Relaxed surfaces of PtAsS2Li (P21)

Miller indices refer to the conventional cell with roughly a = 5.8 Å, b = 5.7 Å, c = 6.3 Å, beta = 94.0°. A slab's termination, or an adsorbate's site, needn't be the most stable one. Unless it was free, the lattice is the bulk crystal's, which may come from another functional.

A (001) slab (6 As, 6 Li, 6 Pt and 12 S atoms), relaxed in r2SCAN+rVV10:
30
Lattice="5.7098 0 0 0 5.797 0 0 0 32.9673" pbc="T T F"
S 3.092 1.951 7.535
Li 1.522 0.326 8.177
As 3.564 2.32 9.589
S 5.081 5.191 9.577
Pt 0.024 1.536 10.209
Pt 2.899 4.528 10.192
S 2.202 0.872 10.788
As 0.724 3.753 10.763
S 0.363 4.126 12.888
Li 0.692 0.937 13.321
Li 3.551 4.321 13.37
S 3.205 1.156 13.802
As 3.527 1.497 15.94
S 5 4.38 15.919
Pt 5.697 0.715 16.48
Pt 2.842 3.71 16.487
S 2.145 0.046 17.049
As 0.672 2.929 17.027
S 0.35 3.269 19.165
Li 0.696 0.105 19.597
Li 3.547 3.489 19.646
S 3.217 0.3 20.079
As 3.579 0.673 22.205
S 5.057 3.554 22.179
Pt 2.879 2.89 22.758
Pt 0.044 5.695 22.775
As 0.709 2.106 23.378
S 2.226 5.032 23.39
Li 4.377 4.1 24.79
S 0.237 2.474 25.432

A (001) slab (6 As, 6 Li, 6 Pt and 12 S atoms), relaxed in r2SCAN+rVV10:
30
Lattice="5.7098 0 0 0 5.797 0 0 0 33.1737" pbc="T T F"
S 3.212 1.969 7.634
Li 3.343 5.322 7.779
As 3.645 2.267 9.73
S 5.143 5.15 9.685
Pt 0.107 1.481 10.301
Pt 2.974 4.482 10.319
As 0.793 3.691 10.85
S 2.271 0.82 10.884
S 0.44 4.101 12.969
Li 0.761 0.961 13.337
Li 3.667 4.29 13.553
S 3.274 1.139 13.907
As 3.588 1.496 16.044
S 5.061 4.382 16.019
Pt 0.048 0.716 16.587
Pt 2.903 3.71 16.587
As 0.733 2.93 17.13
S 2.206 0.044 17.155
S 0.42 3.286 19.266
Li 0.812 0.136 19.62
Li 3.616 3.465 19.837
S 3.295 0.325 20.205
As 3.648 0.735 22.324
S 5.126 3.605 22.29
Pt 2.962 2.944 22.873
Pt 0.119 5.741 22.855
As 0.79 2.159 23.443
S 2.288 5.073 23.488
Li 0.488 4.901 25.395
S 0.357 2.457 25.54

A (10-1) slab (6 As, 6 Li, 6 Pt and 12 S atoms), relaxed in r2SCAN+rVV10 with the first 12 atoms held:
30
Lattice="5.7098 0 0 0 8.0999 0 0 0 27.3085" pbc="T T F"
As 3.627 3.509 11.204
As 0.772 1.716 11.607
S 3.257 5.417 12.263
Li 0.682 5.841 12.334
Pt 2.952 1.663 12.572
S 5.115 1.72 13.472
S 2.26 7.947 13.836
Pt 0.098 8.004 14.736
Li 3.537 3.826 14.974
S 0.402 4.25 15.046
As 3.627 7.951 15.701
As 0.772 6.158 16.104
As 0.742 5.646 7.072
S 2.228 7.323 7.149
Pt 2.828 5.315 8.207
Li 1.424 0.898 8.682
S 5.076 5.413 8.973
S 2.286 3.407 9.306
Pt 0.101 3.557 10.236
Li 3.757 6.996 10.467
S 0.413 7.903 10.587
S 3.268 1.764 16.722
Li 0.902 2.671 16.841
Pt 2.956 6.11 17.072
S 5.141 6.261 18.002
S 2.221 4.254 18.335
Li 4.279 0.669 18.627
Pt 5.683 4.352 19.101
S 5.083 2.344 20.159
As 3.597 4.021 20.236

A (001) slab (8 As, 8 Li, 8 Pt and 16 S atoms), relaxed in r2SCAN+rVV10 with the first 16 atoms held:
40
Lattice="5.7098 0 0 0 5.797 0 0 0 39.2508" pbc="T T F"
As 3.627 1.491 15.915
S 5.115 4.379 15.872
Pt 0.098 0.709 16.483
Pt 2.952 3.717 16.484
S 2.26 0.047 17.095
As 0.772 2.935 17.052
S 0.402 3.318 19.2
Li 3.537 3.53 19.574
Li 0.682 0.21 19.677
S 3.257 0.422 20.051
As 3.627 0.805 22.199
S 5.115 3.693 22.155
Pt 0.098 0.023 22.767
Pt 2.952 3.031 22.767
As 0.772 2.249 23.335
S 2.26 5.158 23.379
S 3.18 1.922 7.512
Li 1.608 0.299 8.155
As 3.656 2.288 9.566
S 5.173 5.16 9.551
Pt 0.117 1.504 10.183
Pt 2.992 4.497 10.168
As 0.816 3.722 10.736
S 2.295 0.84 10.766
S 0.449 4.094 12.861
Li 0.774 0.902 13.326
Li 3.637 4.305 13.331
S 3.284 1.127 13.787
S 0.429 2.613 25.464
Li 3.629 2.838 25.925
Li 0.782 5.232 25.92
S 3.303 5.443 26.389
As 3.671 0.018 28.515
S 5.15 2.9 28.485
Pt 2.972 2.236 29.068
Pt 0.137 5.04 29.082
As 0.801 1.452 29.685
S 2.318 4.377 29.7
Li 4.463 3.441 31.096
S 0.325 1.818 31.739
